Relaxed structures from a DFT study of randomly placed interstitial C atoms in NiSi2 (Fm-3m); 12.1 per 100 lattice sites

They can include metastable forms, forms that only their symmetry keeps from distorting, and reference structures, such as a clean host or a free molecule. Many lattices were held, and may come from another functional. Learned potentials proposed many of the starting structures, and made any amorphous part.

A periodic cell (25 C, 69 Ni and 138 Si atoms), relaxed in PBEsol with the lattice free:
232
Lattice="5.6574 -8.6738 8.5692 -11.0461 -8.242 -2.6016 8.3156 -8.1548 -10.7913" pbc="T T T"
Si -1.46 -15.26 -11.875
Ni 3.406 -13.346 -10.866
Ni -0.153 -16.688 -10.534
Ni -2.541 -13.884 -10.358
Ni 5.286 -11.081 -10.375
Si 1.83 -12.178 -9.764
Si 1.432 -15.205 -9.498
Si 6.835 -9.48 -9.424
Si 4.389 -9.151 -9.417
Si 1.348 -17.948 -9.284
Si 4.371 -15.07 -9.293
Si -0.933 -12.612 -9.347
Si -1.45 -17.915 -9.12
Si -1.275 -15.292 -9.071
Si -4.078 -15.075 -9.095
C 0.733 -13.459 -9.079
Si 6.749 -12.312 -9.057
Si -3.881 -12.508 -8.991
Si 4.232 -12.618 -8.884
C 1.68 -8.957 -8.36
Ni 2.982 -16.557 -8.266
Ni 2.985 -10.488 -8.208
Ni 5.62 -7.972 -7.954
Ni -2.837 -16.54 -7.87
Ni 8.082 -10.85 -7.911
Ni -2.194 -11.342 -7.796
Ni -0.083 -19.225 -7.695
Ni 5.837 -14.044 -7.682
Ni -5.368 -13.769 -7.566
Ni 0.299 -14.414 -7.451
C 3.177 -12.218 -7.365
Si 1.945 -18.185 -6.955
Si 4.537 -17.838 -6.873
Si 9.787 -12.113 -6.938
Ni 2.571 -21.26 -6.813
Si -3.904 -10.027 -6.665
Si 6.827 -9.428 -6.697
Si 4.08 -9.227 -6.687
Si 4.327 -15.468 -6.592
Si -6.84 -12.102 -6.565
C 3.375 -19.342 -6.518
Si -1.622 -17.975 -6.538
Si -1.371 -15.45 -6.463
Si -3.603 -12.645 -6.462
Si 7.034 -12.483 -6.507
Si 1.491 -9.564 -6.485
Si -3.973 -15.153 -6.392
Si 1.723 -12.942 -6.431
Si -0.844 -12.586 -6.37
Si 4.342 -6.753 -6.412
Si -1.502 -9.581 -6.329
Si 6.964 -15.52 -6.214
Si 4.43 -12.967 -6.223
Si 1.267 -15.896 -6.009
C 8.659 -13.209 -5.891
Si 0.699 -20.378 -5.719
Ni -3.274 -8.051 -5.592
C 5.38 -9.923 -5.52
Ni 0.426 -18.098 -5.259
Ni -5.03 -11.435 -5.32
Ni 2.696 -7.927 -5.219
Ni 2.91 -14.529 -5.088
Ni 5.537 -16.905 -4.988
Ni -2.336 -13.999 -5.023
Ni 0.788 -11.302 -5.01
Ni 5.653 -11.703 -4.81
Ni 2.882 -19.839 -4.717
Ni 10.875 -15.52 -4.715
C 0.37 -16.339 -4.383
Ni 8.28 -14.614 -4.446
Si -1.629 -18.281 -4.16
Si 9.235 -12.382 -4.249
Si -0.912 -9.84 -4.089
Si -4.077 -9.748 -4.077
Si 6.711 -9.564 -4.115
Si -7.633 -9.546 -4.121
Si -1.785 -6.821 -4.07
Si 6.724 -18.656 -4.049
C -5.991 -10.359 -3.98
Si 4.213 -9.365 -4.039
Si -4.563 -7.027 -3.99
Si 1.235 -6.43 -4.036
Ni 0.161 -21.791 -3.942
Si -3.92 -15.214 -3.78
Si 4.264 -13.151 -3.807
Si 1.644 -13.019 -3.826
Si -3.733 -12.583 -3.801
Si -0.938 -12.552 -3.782
Si -6.708 -12.121 -3.758
Si 1.596 -9.429 -3.802
Si 4.135 -6.803 -3.751
Si 4.242 -18.38 -3.66
Si -1.143 -15.474 -3.68
Si 7.077 -21.23 -3.632
Si 4.212 -15.708 -3.607
Si 4.329 -21.208 -3.489
Si 6.777 -13.191 -3.493
Ni 3.041 -11.229 -3.466
Si 1.532 -18.502 -3.302
Si 6.944 -16.047 -3.322
Si 1.684 -15.572 -3.339
Si 1.56 -23.541 -3.246
Si 9.67 -18.34 -3.24
Si 12.406 -14.72 -3.16
Si 1.974 -21.009 -3.003
Si 10.009 -14.313 -3.003
Ni 7.783 -11.168 -3.027
C 7.901 -17.77 -2.88
Ni -0.198 -7.965 -2.812
Ni -2.391 -11.007 -2.745
Ni -5.722 -8.808 -2.672
Ni -2.729 -16.878 -2.638
Ni 5.701 -8.264 -2.556
Ni 2.582 -4.802 -2.609
Ni -8.674 -10.983 -2.487
Ni -3.339 -5.834 -2.548
Ni 9.098 -16.245 -2.41
Ni -5.195 -13.683 -2.366
Ni 5.578 -19.725 -2.324
Ni 13.62 -16.588 -2.301
Ni 0.187 -14.071 -2.258
Ni 3.001 -17.084 -2.164
C 1.437 -8.781 -2.062
C 3.431 -6.424 -2.074
Ni 5.195 -13.933 -1.924
Ni 0.387 -19.935 -1.799
C 6.235 -15.591 -1.656
Si 3.344 -12.637 -1.64
C 3.434 -10.793 -1.547
Si -3.848 -9.652 -1.515
Si -7.244 -7.479 -1.461
Si 1.735 -7.011 -1.549
Si 7.151 -18.52 -1.357
Si -7.076 -12.521 -1.367
Si -1.225 -9.486 -1.397
Si -1.497 -6.665 -1.433
Si 0.955 -3.86 -1.37
Si -1.515 -3.325 -1.368
Si -1.3 -18.389 -1.31
Si 6.873 -9.874 -1.338
Si -4.512 -7.299 -1.307
Si 6.744 -12.351 -1.237
Si -1.34 -15.402 -1.126
Si -3.882 -15.235 -1.143
Si -3.709 -12.379 -1.1
Si -1.157 -12.399 -1.145
Si -7.081 -9.987 -1.096
Si -9.906 -9.692 -1.065
Si 4.533 -9.446 -1.017
Si 0.959 -1.317 -0.988
Si 4.567 -15.918 -0.859
Si 4.436 -18.471 -0.759
Si 1.804 -15.558 -0.802
Si 1.944 -9.972 -0.781
Si 4.579 -7.014 -0.805
Si 1.922 -18.583 -0.644
Si 9.902 -15.218 -0.563
Si 1.287 -12.99 -0.577
Si 9.643 -12.16 -0.602
C -0.681 -16.929 -0.333
Si 7.492 -15.854 -0.328
Ni 4.841 -11.6 -0.263
C -5.992 -6.773 -0.328
C -4.314 -10.875 -0.204
Ni -2.759 -8.125 -0.108
Ni -0.554 -5.005 -0.142
C 8.011 -12.641 0.037
Ni 3.533 -14.087 0.154
Ni -2.494 -13.851 0.212
Ni 0.239 -11.03 0.187
Ni -6.023 -11.556 0.389
Ni 3.297 -8.449 0.595
Ni 0.973 -17.009 0.707
Ni 5.498 -17.077 0.939
Si 1.56 -6.898 0.861
Ni 8.453 -14.331 1.01
Si -0.955 -9.258 1.015
C 1.858 -13.694 1.073
Si -3.869 -9.735 1.196
Si -1.448 -6.633 1.175
Si -1.145 -17.698 1.313
Si 1.097 -4.227 1.315
C 5.857 -11.314 1.363
C 0.018 -7.727 1.449
Si -3.824 -17.967 1.548
Si -3.714 -15.358 1.499
Si -4.685 -13.088 1.532
Si -1.248 -12.226 1.595
Si 7.184 -9.899 1.559
Si 4.518 -9.99 1.701
Si 1.673 -9.639 1.734
Si 4.434 -6.781 1.699
Si 4.333 -12.568 1.803
Si 7.247 -12.543 1.772
Si 4.128 -15.523 1.884
Si 1.087 -15.132 1.95
Si -1.296 -14.732 2.023
Si -7.223 -12.728 2.009
Si 1.259 -12.228 2.018
Si 6.723 -15.399 2.087
Si 10.014 -12.874 2.167
Ni -2.194 -10.404 2.51
Ni 2.561 -5.569 2.485
Ni -2.356 -16.549 2.837
C -5.023 -14.724 2.78
Ni 5.859 -8.354 2.81
Ni 8.57 -11.24 3.099
Ni 2.96 -11.039 3.078
Si -3.558 -12.047 3.236
Ni 0.231 -8.522 3.245
Ni 5.322 -14.005 3.292
C -3.548 -18.02 3.393
Ni 0.082 -13.695 3.636
Si 4.512 -9.724 4.16
Si 1.232 -6.714 4.255
Si 6.967 -12.518 4.378
Si -1.146 -9.93 4.399
C 3.105 -6.24 4.393
Si -1.894 -13.07 4.545
Si 4.332 -12.377 4.464
Si 1.69 -12.342 4.485
Si -1.34 -15.646 4.618
Si -4.503 -15.049 4.639
Si 1.512 -9.845 4.588
Si 4.543 -7.379 4.616
Ni -0.248 -11.785 5.475
Ni 5.706 -10.917 5.637
C 3.04 -12.729 5.817
Ni -2.779 -14.523 6.06
C 2.267 -9.333 6.224
Si 4.087 -9.309 6.647
Si 1.451 -12.473 6.955

A periodic cell (25 C, 69 Ni and 138 Si atoms), relaxed in PBEsol with the lattice free:
232
Lattice="8.1349 8.1336 -5.5394 -11.2474 8.199 -3.2681 0.3726 7.951 14.1319" pbc="T T T"
Si -4.339 14.806 -7.431
Si -1.696 14.763 -7.246
Ni -3.23 13.152 -6.361
Si -4.415 14.761 -4.781
C -2.144 12.97 -4.729
C -5.572 10.37 -4.447
C 0.325 10.854 -4.367
Si 1.122 14.781 -4.374
C 1.802 7.333 -4.31
Si 6.752 9.344 -4.308
Si 3.981 9.416 -4.302
Si 4.018 11.97 -4.288
Si -1.458 14.637 -4.285
Si -3.814 12.2 -4.229
Si -1.542 9.157 -4.141
Si -6.662 11.888 -4.128
Si -7.004 9.241 -4.031
Si 1.332 9.328 -4.03
Si 1.498 12.211 -3.933
Si -1.131 11.783 -3.775
Si 3.487 6.655 -3.713
Si -4.223 9.41 -3.677
Ni -2.985 16.086 -3.385
Ni 0.101 7.623 -2.994
Ni 5.345 7.94 -3.013
Ni -5.449 13.487 -3.034
Ni -8.303 10.754 -2.86
Ni 2.842 10.714 -2.681
Ni 0.021 13.59 -2.706
Ni -2.646 10.624 -2.58
Ni -5.552 7.851 -2.528
Si -1.519 17.474 -2.147
Ni 3.099 5.045 -2.017
Si -4.295 17.429 -1.979
Si -9.765 9.325 -1.828
Si -1.656 14.869 -1.767
C -2.576 5.795 -1.65
Si 7.006 9.072 -1.691
Si -4.238 14.897 -1.731
Si -4.312 3.869 -1.636
Si 1.671 9.009 -1.624
Si -6.952 12.133 -1.589
Si -4.235 12.087 -1.569
Si -7.073 9.315 -1.488
Si 4.266 9.463 -1.429
Si 1.305 12.233 -1.443
Si 1.379 14.912 -1.419
Si -1.646 4.188 -1.296
Si 1.512 6.487 -1.281
Si -6.967 6.575 -1.34
Si -1.313 9.218 -1.342
Si -4.174 9.31 -1.271
Si -1.434 12.231 -1.33
Si -4.148 6.637 -1.189
Si 4.384 6.717 -1.185
Si -1.121 6.822 -1.211
Si 3.701 12.314 -1.191
Si 1.436 3.664 -1.057
C 5.889 10.277 -0.867
Ni -2.965 18.877 -0.881
C 0.323 9.694 -0.602
Ni -5.624 16.25 -0.411
Ni -0.369 16.232 -0.43
Ni -8.552 7.919 -0.254
Ni -3.016 13.594 -0.256
Ni -2.805 2.562 -0.179
Ni -5.673 10.73 -0.17
Ni -5.551 5.153 -0.069
Ni 0.02 5.252 0.075
Ni 3.036 8.106 0.066
Ni -2.723 8.158 0.172
Ni 0.102 11.395 0.317
Ni 3.023 14.529 0.35
Si -9.935 9.514 0.74
C 3.437 12.564 0.656
Si -1.799 17.571 0.661
Ni 5.003 10.165 0.801
Si 0.852 17.993 0.842
Si -6.932 14.728 0.862
Si -4.196 17.599 0.909
Si -1.614 14.949 1.028
Si -7.067 9.194 1.095
Si 1.136 9.263 1.067
Si -4.309 12.128 1.132
Si -7.088 12.236 1.083
Si -4.321 14.937 1.089
Si 0.969 15.203 1.055
C -0.749 19.026 1.052
Si -1.769 12.228 1.199
Si -1.444 3.873 1.296
Si -4.103 6.568 1.271
Si 1.488 6.661 1.287
Si -4.279 9.467 1.277
Si 1.707 12.736 1.276
Si 1.441 3.956 1.443
Si -1.463 6.541 1.387
Si -1.391 9.595 1.379
Si 6.644 11.998 1.429
Si 4.267 6.642 1.474
C -3.092 21.239 1.57
Ni -8.87 11.186 2.034
Si 4.467 15.087 2.032
Ni 2.412 16.648 1.996
Si 4.225 11.79 2.132
Si 3.628 9.099 2.183
Ni -0.274 13.539 2.228
C -7.203 15.949 2.212
Ni -5.538 7.932 2.424
Ni -5.556 13.486 2.447
Ni -2.834 16.388 2.422
Ni -0.049 2.558 2.547
Ni -0.066 7.899 2.527
Ni -2.948 10.841 2.619
Ni -2.872 5.111 2.705
C -7.92 9.7 2.657
Ni -5.217 19.001 2.661
Ni 2.797 5.368 2.793
C 1.868 9.327 2.813
Ni 0.108 19.19 2.791
C 1.611 13.421 3.022
Ni 5.621 13.338 3.082
Si -3.331 21.008 3.417
Si -10.007 12.473 3.452
Si 1.751 15.15 3.604
C 3.558 15.76 3.619
Si -1.77 9.149 3.749
Si -1.422 14.914 3.657
Si -4.257 14.997 3.749
Si -4.268 6.623 3.786
Ni 3.002 10.6 3.844
Si -1.454 12.272 3.807
Si -6.832 15.191 3.84
Si -1.213 17.529 3.789
Si 1.41 17.685 3.823
Si -4.326 9.466 3.862
Si -4.219 12.255 3.857
Si 1.015 4.051 3.978
Si 1.078 6.478 3.972
Si -1.585 6.63 3.985
Si -6.782 9.318 4.001
Si 7.021 11.832 3.99
Si -1.564 3.801 4.081
Si -3.937 17.614 4.057
Si -6.841 12.626 4.198
Si -6.714 17.93 4.157
C -3.974 19.545 4.338
Si -0.987 20.212 4.415
Si 1.888 12.406 4.487
Si 7.074 14.627 4.492
Si 4.224 17.281 4.474
Si 1.178 9.128 4.553
Ni -8.66 13.956 4.639
Si 4.64 9.328 4.748
Si 4.477 12.067 4.704
Si 4.526 14.556 4.723
C -0.539 9.572 5.011
Ni -2.896 13.734 5.048
Ni 0.213 16.025 4.956
Ni -3.169 7.959 5.119
Ni -5.606 10.918 5.225
Ni 0.143 11.355 5.266
Ni -5.423 16.396 5.307
Ni -2.401 18.746 5.389
Ni 2.785 18.757 5.426
Ni -2.563 24.081 5.377
Ni -0.448 5.323 5.512
Ni 0.356 21.47 5.76
Si -9.751 12.399 5.921
C -7.165 13.562 5.866
Ni 5.769 16.022 6.009
Ni 3.175 13.383 6.143
Si -4.306 20.261 6.117
Ni 2.674 8.943 6.154
Si -1.274 14.864 6.244
Si 1.392 6.927 6.321
Si -1.477 12.388 6.342
Si -4.09 12.277 6.444
Si -1.069 17.328 6.416
Si -4.031 9.628 6.454
Si 1.443 17.347 6.516
Si -1.282 9.55 6.7
Si -3.932 14.912 6.74
Si 1.425 14.904 6.713
Si -3.762 17.4 6.747
C -2.676 10.971 6.768
C -2.304 8.031 6.923
Si 1.247 12.5 6.906
Si -6.408 14.927 6.858
Si -1.071 19.969 6.925
Si -6.585 12.233 7.004
Si 4.175 17.455 7.03
Si 1.163 10.162 7.129
Si -6.472 17.566 7.088
Si 1.555 19.952 7.069
Si 4.869 12.328 7.261
Si -1.011 6.721 7.387
Si 4.241 14.94 7.431
Si 6.898 14.728 7.508
Ni 2.979 11.301 7.922
Ni -0.395 13.655 7.946
C -9.339 15.27 7.907
Ni -2.193 16.052 7.859
Ni -4.782 19.023 7.939
Ni 0.117 18.285 8.034
Ni -9.471 13.306 8.131
Ni -5.052 13.463 8.229
Ni 2.591 16.355 8.208
Ni -2.634 10.226 8.548
Ni -7.532 16.004 8.494
Ni -0.217 9.569 8.728
C -0.121 7.562 8.854
Ni 5.378 13.742 8.971
Si -1.084 11.846 9.223
Si 1.691 7.318 9.322
Si -3.98 11.802 9.447
Si 1.933 9.702 9.553
Si 1.085 13.814 9.624
C 3.52 10.736 9.719
Si -6.51 12.15 9.684
C -2.824 16.001 9.656
Si -9.031 14.682 9.841
Si -1.36 14.635 9.874
Si -6.39 14.664 9.916
Si -3.938 14.511 10.01
Si 4.698 12.09 10.442
Si -1.487 9.67 10.514
Si 2.14 11.943 10.621
Ni -2.582 12.901 10.778
C -1.115 11.447 11.099
Ni 0.638 10.408 11.358
Si 1.592 8.621 12.203
Si -0.825 9.134 12.863

A periodic cell (25 C, 69 Ni and 138 Si atoms), relaxed in PBEsol with the lattice free:
232
Lattice="-2.6492 -13.8439 0.3911 -10.8476 3.0546 -8.4489 5.6347 -2.4439 -14.1577" pbc="T T T"
Si -3.944 -0.676 -21.435
Si -6.666 -11.905 -21.199
Si -6.364 -3.701 -21.248
Si -6.568 -9.274 -20.718
Si -6.641 -6.775 -20.593
Ni -5.175 -2.026 -20.005
Ni -8.051 -10.747 -19.868
Ni -5.224 -13.08 -19.769
C -1.854 -6.132 -19.004
Si -3.652 -3.419 -18.982
Si -1.004 -0.685 -18.987
Ni -5.474 -8.013 -18.899
Si -3.757 -0.692 -18.757
Si -6.33 -3.533 -18.575
Si -6.508 -0.844 -18.45
Si -6.502 -12.004 -18.275
Si -3.563 -6.694 -18.285
Si -6.398 -6.057 -18.256
Si -3.878 -11.951 -18.198
C -8.549 -10.09 -18.091
Si -1.276 -4.497 -18.04
Si -9.208 -11.807 -17.859
Si -6.77 -9.58 -17.901
Si -3.875 -9.313 -17.788
Si -1.209 -9.524 -17.706
Ni -2.28 -1.99 -17.721
Si -0.942 -7.068 -17.635
Ni -4.676 -4.846 -17.596
C -2.854 -3.866 -17.287
Ni -5.033 0.534 -17.184
Ni -2.451 -13.294 -17.02
Ni -7.731 -2.548 -16.975
Ni -7.327 -7.559 -16.907
Ni -5.23 -10.829 -16.606
Ni 0.26 -5.476 -16.514
Ni -2.698 -7.844 -16.389
Si -1.129 -0.665 -16.059
C -0.944 -10.301 -16.045
C -8.981 -8.073 -16.008
Si -5.985 -1.39 -16.01
Si -3.449 -0.693 -15.991
C -5.186 -4.985 -15.678
Si -3.61 -3.794 -15.6
Si -1.283 -12.037 -15.476
Si 1.888 -4.275 -15.538
Si -8.956 -11.987 -15.399
C -4.379 -2.15 -15.436
Si -6.551 -9.226 -15.333
C -0.272 -2.061 -15.317
Si -3.809 -12.044 -15.157
Si 1.756 -9.512 -15.181
Si -3.992 -9.357 -15.159
Si 1.746 -6.881 -15.236
Si -9.46 -6.475 -15.238
Si -6.502 -6.348 -15.238
Si -6.593 -3.752 -15.186
Si -6.455 -12.064 -15.105
Si -1.149 -6.594 -15.094
Si -3.909 -6.375 -15.146
Si 1.56 -2.055 -15.062
Si 1.416 -12.255 -15.038
Si -0.711 -3.842 -15.049
Si -9.549 -9.463 -14.944
Si -1.427 -9.059 -14.813
Ni -6.992 -0.092 -14.539
Ni 3.319 -5.422 -14.326
C 0.346 -14.875 -14.098
Ni -8.099 -5.12 -13.975
Ni -2.413 -4.958 -13.968
Ni -7.851 -10.587 -13.886
Ni -5.284 -7.855 -13.9
Ni 0.346 -7.97 -13.758
Ni -5.17 -13.34 -13.656
Ni -0.311 -13.107 -13.713
Ni 2.894 -10.987 -13.75
Ni -5.337 -2.16 -13.734
Ni -2.728 -10.575 -13.592
C -8.024 1.262 -13.43
Ni -0.077 -2.259 -13.34
C 2.264 -4.93 -12.793
Si -6.71 -6.49 -12.676
Si -3.854 -6.41 -12.685
Si -6.665 -3.678 -12.666
Si -9.466 -1.129 -12.731
Si 1.462 -15.362 -12.623
Si 3.94 -4.02 -12.593
Si -3.909 -3.596 -12.596
Si 1.617 -9.482 -12.483
Si -6.626 -9.175 -12.496
Si -9.413 -6.448 -12.508
Si -1.057 -6.365 -12.499
Si -9.417 -3.883 -12.488
Si -6.636 -0.881 -12.506
Si -3.939 -0.789 -12.458
Si 1.372 -12.199 -12.403
Si -6.561 -11.905 -12.397
Si -9.367 -9.28 -12.44
Si -1.109 -9.266 -12.382
Si -4.026 -9.125 -12.385
Si -9.207 -11.748 -12.288
Si 1.528 -6.544 -12.299
Si -1.416 -0.752 -12.337
Si -3.993 -11.891 -12.182
Si -1.374 -11.874 -12.18
Si -1.322 -3.777 -12.21
Si 1.221 -3.566 -12.167
Si -1.414 -14.465 -12.136
Ni -2.496 -7.687 -11.351
Ni -5.324 -5.131 -11.445
Ni 3.045 -7.985 -11.334
Ni -8.067 -7.797 -11.305
Ni -8.04 -2.356 -11.332
Ni 2.947 -2.322 -11.155
Ni -5.274 0.802 -11.248
Ni 0.237 -10.643 -10.954
Ni -10.726 -5.251 -10.963
Ni -10.789 -10.478 -10.942
Ni -5.353 -10.387 -10.908
Ni -2.69 -2.323 -10.927
Ni 0.021 -5.148 -10.764
Ni -2.775 -13.104 -10.589
Si -6.711 -6.396 -10.098
Si -3.758 -6.18 -10.103
Si -6.879 -0.644 -10.148
Si -9.457 1.753 -10.131
Si -6.678 -3.817 -10.024
Si -9.39 -0.99 -9.984
Si -1.315 -9.187 -9.915
Si -9.212 -3.809 -9.875
Si -4.144 -3.753 -9.932
Si 1.845 -9.246 -9.794
Si -9.48 -9.005 -9.836
Si -6.896 -9.036 -9.758
Si -3.889 -8.849 -9.784
Si 1.524 -6.712 -9.76
Si 1.644 -3.84 -9.764
Si -4.086 -0.7 -9.78
Si -1.101 -14.603 -9.746
Si -12.285 -9.266 -9.66
Si -1.186 -1.024 -9.716
Si -9.483 -11.849 -9.62
Si -1.19 -6.693 -9.601
Si -9.333 -6.505 -9.62
Si -1.162 -3.603 -9.454
Si -6.767 -11.515 -9.385
Ni -2.935 -10.782 -9.356
Si -1.055 -12.046 -9.289
Si -4.523 -12.318 -9.242
Si 1.331 -11.658 -9.246
C -5.655 -1.246 -8.919
C -4.201 -7.338 -8.669
Ni -8.211 0.529 -8.724
Ni -10.537 -2.294 -8.572
Ni 0.619 -2.114 -8.599
Ni -10.921 -7.867 -8.511
Ni 0.243 -8.229 -8.422
Ni -7.701 -5.223 -8.395
Ni -8.488 -10.249 -8.304
Ni -6.097 -7.528 -8.292
Ni -5.562 -3.041 -8.192
Ni -2.697 -0.06 -8.122
Ni -2.778 -6.071 -8.04
Ni -0.063 -13.868 -7.878
C -1.926 -4.289 -7.861
C -11.063 -3.968 -7.734
C -1.799 -11.089 -7.632
C -6.735 -10.941 -7.526
Si 2.091 -3.901 -7.406
Si -9.216 -3.778 -7.353
Si -6.592 -0.651 -7.414
Si -3.64 -10.615 -7.318
Si -3.721 -4.058 -7.325
Si -9.312 -0.894 -7.302
Si -0.959 -1.082 -7.195
Si -9.666 -11.773 -7.125
Si -7.046 -9.092 -6.976
Si 1.501 -6.824 -7.007
Si -1.182 -7.082 -6.873
Si -0.961 -9.594 -6.835
C -10.386 -7.226 -6.775
Si -3.99 -1.6 -6.758
C -1.803 -14.348 -6.678
Si -9.65 -8.978 -6.653
Si -4.298 -7.366 -6.711
Si 2.266 -1.658 -6.74
Si -6.772 -12.502 -6.537
Si -1.252 -12.459 -6.466
Si -6.859 -6.543 -6.485
C -5.878 0.985 -6.482
Si -0.877 -3.877 -6.396
Si -6.289 -4.163 -6.292
Si -4.319 -12.591 -6.198
C -3.977 -9.152 -6.228
Si -9.196 -5.961 -6.188
Ni -7.775 -2.206 -6.224
C 0.913 -4.262 -6.078
Ni -5.487 -10.418 -5.816
C -1.461 -2.218 -5.839
C -4.513 -4.346 -5.629
Ni -2.284 -8.446 -5.374
Ni -0.024 -5.835 -5.389
Ni -3.07 -3.091 -5.195
Ni -5.817 -0.547 -5.205
Ni 0.04 -10.98 -5.149
Ni -8.079 -8.042 -5.133
Ni -2.632 -13.559 -4.971
C -5.762 -12.138 -4.911
Ni -5.245 -6.047 -4.915
Si -3.945 -9.653 -4.269
Si -1.171 -1.423 -4.213
Si -6.646 -9.602 -4.083
Si 1.329 -1.187 -4.084
Si -3.628 -7.167 -3.872
Si -1.187 -7.057 -3.928
Si -1.385 -4.429 -3.925
Si -4.299 -1.623 -3.948
Si -4.271 1.032 -3.904
Si -1.315 -12.235 -3.778
Si -1.31 -9.721 -3.784
Si -4.276 -12.608 -3.735
Si -4.006 -4.484 -3.682
Ni 0.113 -2.848 -2.976
Ni -2.714 -0.357 -2.881
Ni -3.026 -11.026 -2.565
Ni -4.92 -8.461 -2.613
Ni -2.477 -5.792 -2.398
Si -1.206 -1.576 -1.553
Si -1.07 -4.222 -1.474
Si -4.025 -12.707 -1.271
Si -1.504 -9.675 -1.249
Si -1.149 -7.173 -0.931
Ni 0.072 -0.069 -0.363
